Relaxed surfaces of Lu2MnTaC3 (Cm)

Miller indices refer to the conventional cell with roughly a = 11.3 Å, b = 3.3 Å, c = 5.6 Å, beta = 110.4°. A slab's termination, or an adsorbate's site, needn't be the most stable one. Unless it was free, the lattice is the bulk crystal's, which may come from another functional.

A (31-1) slab (30 C, 20 Lu, 10 Mn and 10 Ta atoms), relaxed in r2SCAN with the first 14 atoms held:
70
Lattice="6.6466 0 0 -2.1713 12.2276 0 0 0 25.5993" pbc="T T F"
Mn 5.864 2.294 12.482
Mn 1.455 8.408 12.482
C 0.101 0.385 12.786
C 3.933 1.882 12.78
C 1.044 3.351 12.782
Lu 3.316 4.283 12.789
Lu 0.152 5.679 12.834
C 2.339 6.499 12.786
C -0.476 7.996 12.78
C 3.282 9.465 12.782
Lu -1.093 10.397 12.789
Lu 2.389 11.793 12.834
Ta 1.886 1.456 13.117
Ta 4.123 7.57 13.117
Mn 2.01 0.377 7.879
C 5.113 4.583 7.89
C 2.273 6.101 7.892
Mn 4.247 6.49 7.879
C 0.704 10.696 7.89
C -2.136 12.215 7.892
C 3.81 1.386 8.014
Lu 5.958 2.362 7.981
Lu 2.964 3.77 7.968
C -0.599 7.5 8.014
Lu 1.549 8.476 7.981
Lu -1.445 9.883 7.968
Ta 0.239 5.666 8.246
Ta 2.476 11.78 8.246
Mn 5.042 4.407 10.103
Mn 0.633 10.521 10.103
C 5.92 2.485 10.348
C 3.101 3.98 10.326
C 1.511 8.599 10.348
C -1.308 10.094 10.326
Lu 0.229 0.265 10.372
Lu 3.736 1.658 10.416
C 0.224 5.436 10.369
Lu 2.466 6.379 10.372
Lu -0.673 7.772 10.416
C 2.461 11.55 10.369
Ta 1.061 3.55 10.674
Ta 3.299 9.664 10.674
Mn 0.059 0.186 14.941
Mn 2.296 6.3 14.941
C 1.883 1.278 15.237
Lu 4.173 2.213 15.196
C 3.166 4.413 15.188
C 0.368 5.91 15.231
C 4.12 7.392 15.237
Lu -0.236 8.327 15.196
C -1.243 10.527 15.188
C 2.605 12.024 15.231
Lu 0.961 3.568 15.256
Lu 3.199 9.682 15.256
Ta 4.957 5.473 15.522
Ta 0.549 11.587 15.522
Mn 3.094 4.213 17.307
Mn -1.315 10.327 17.307
Lu 4.993 0.083 17.567
C 4.042 2.31 17.628
C 4.958 5.309 17.627
Lu 0.584 6.196 17.567
C -0.367 8.424 17.628
C 0.549 11.423 17.627
Lu 1.896 1.49 17.693
C 1.169 3.758 17.677
Lu 4.133 7.604 17.693
C 3.406 9.871 17.677
Ta 5.754 3.453 17.832
Ta 1.345 9.566 17.832

A (001) slab (12 C, 8 Lu, 4 Mn and 4 Ta atoms), relaxed in r2SCAN with the first 12 atoms held:
28
Lattice="5.9032 0 0 -1.8582 6.3678 0 0 0 23.9781" pbc="T T F"
Lu 2.084 0.614 10.291
Lu 1.155 3.798 10.291
C -0.014 1.72 10.781
C -0.943 4.904 10.781
Mn 4.18 2.941 11.102
Mn 3.25 6.125 11.102
Ta 0.203 1.771 12.876
Ta -0.726 4.955 12.876
C 4.445 3.01 13.217
C 3.516 6.194 13.217
Lu 3.227 0.928 13.85
Lu 2.298 4.111 13.85
Ta 2.111 2.348 7.671
Ta 1.182 5.532 7.671
C 1.401 0.42 7.938
C 0.471 3.604 7.938
Lu 5.141 1.518 8.586
Lu 4.212 4.702 8.586
C 3.146 2.646 9.342
C 2.217 5.83 9.342
C 1.255 2.086 14.735
C 0.326 5.269 14.735
Lu 0.171 0.037 15.567
Lu -0.758 3.221 15.567
C 3.953 1.144 16.094
C 3.024 4.328 16.094
Mn 2.41 2.423 16.24
Mn 1.481 5.607 16.24

A (20-1) slab (18 C, 12 Lu, 6 Mn and 6 Ta atoms), relaxed in r2SCAN with the first 14 atoms held:
42
Lattice="6.6466 0 0 -1.6584 6.4227 0 0 0 28.0384" pbc="T T F"
Lu 2.902 2.451 12.248
Lu 2.073 5.663 12.248
C 5.09 3.024 12.837
C 4.26 6.235 12.837
Ta 1.056 0.26 13.864
Ta 0.227 3.472 13.864
C 3.104 0.795 13.967
C 2.275 4.006 13.967
Mn 5.034 1.289 14.084
Mn 4.205 4.5 14.084
C 0.215 1.753 15.08
C -0.614 4.964 15.08
Lu 2.487 2.356 15.79
Lu 1.658 5.568 15.79
Lu -0.131 1.671 7.798
Lu -0.96 4.882 7.798
C 1.919 2.201 8.473
C 1.09 5.412 8.473
Ta 3.782 2.678 9.236
Ta 2.953 5.889 9.236
C 0.059 0.011 9.336
C -0.77 3.223 9.336
Mn 1.997 0.512 9.486
Mn 1.168 3.723 9.486
C 3.799 0.97 10.434
C 2.97 4.181 10.434
Lu 6.064 1.564 11.177
Lu 5.235 4.775 11.177
Lu 0.141 0.023 16.853
Lu -0.689 3.234 16.853
C 2.326 0.593 17.462
C 1.496 3.804 17.462
Ta 4.08 1.039 18.499
Ta 3.25 4.251 18.499
C 6.173 1.583 18.651
Mn 1.483 2.086 18.724
C 5.344 4.794 18.651
Mn 0.654 5.297 18.724
C 3.382 2.57 19.647
C 2.553 5.781 19.647
Lu 5.577 3.137 20.212
Lu 4.748 6.349 20.212

A (101) slab (30 C, 20 Lu, 10 Mn and 10 Ta atoms), relaxed in r2SCAN with the first 14 atoms held:
70
Lattice="6.6334 0 0 -3.3342 14.2887 0 0 0 24.0011" pbc="T T F"
Lu -0.014 0.445 11.789
Lu 3.303 0.445 11.789
C -1.689 12.871 11.844
C 1.627 12.871 11.844
Mn -0.019 7.079 11.862
Mn 3.298 7.079 11.862
C 1.648 2.166 11.983
C 4.965 2.166 11.983
C 1.647 5.753 12.041
C 4.964 5.753 12.041
Ta -0.028 11.586 11.986
Ta 3.289 11.586 11.986
Lu -0.002 3.987 12.212
Lu 3.315 3.987 12.212
Lu -0.015 11.08 7.643
Lu 3.302 11.08 7.643
Mn -0.004 3.137 7.694
Mn 3.312 3.137 7.694
C -1.671 9.085 7.656
C 1.645 9.085 7.656
Lu 0.009 0.142 7.917
Lu 3.326 0.142 7.917
C 1.653 1.874 7.867
C 4.97 1.874 7.867
Ta -0.006 7.876 7.876
Ta 3.311 7.876 7.876
C -1.681 12.7 7.87
C 1.636 12.7 7.87
C -0.01 3.849 9.741
C 3.307 3.849 9.741
Lu 1.649 5.699 9.704
Lu 4.966 5.699 9.704
C -0.011 7.471 9.821
C 3.306 7.471 9.821
Mn -1.691 12.363 9.801
Mn 1.625 12.363 9.801
Ta 1.643 2.546 9.884
Ta 4.96 2.546 9.884
C -0.012 11.053 9.961
C 3.305 11.053 9.961
Lu -1.663 9.292 10.142
Lu 1.654 9.292 10.142
Lu -1.683 9.401 13.783
Lu 1.634 9.401 13.783
C -0.016 7.575 13.907
C 3.3 7.575 13.907
Mn 1.646 1.864 13.957
Mn 4.963 1.864 13.957
Ta 1.641 6.269 14.081
Ta 4.958 6.269 14.081
C -0.018 11.18 14.093
C 3.299 11.18 14.093
C -0.003 0.521 14.199
C 3.313 0.521 14.199
Lu -1.671 12.965 14.335
Lu 1.645 12.965 14.335
Mn -0.023 10.636 15.925
Mn 3.294 10.636 15.925
Lu -0.009 4.245 16.048
Lu 3.307 4.245 16.048
Ta -0.012 1.044 16.106
Ta 3.304 1.044 16.106
C 1.661 2.29 16.143
C 4.978 2.29 16.143
C 1.655 5.888 16.115
C 4.971 5.888 16.115
C -1.67 9.503 16.171
C 1.647 9.503 16.171
Lu -0.011 7.726 16.334
Lu 3.305 7.726 16.334
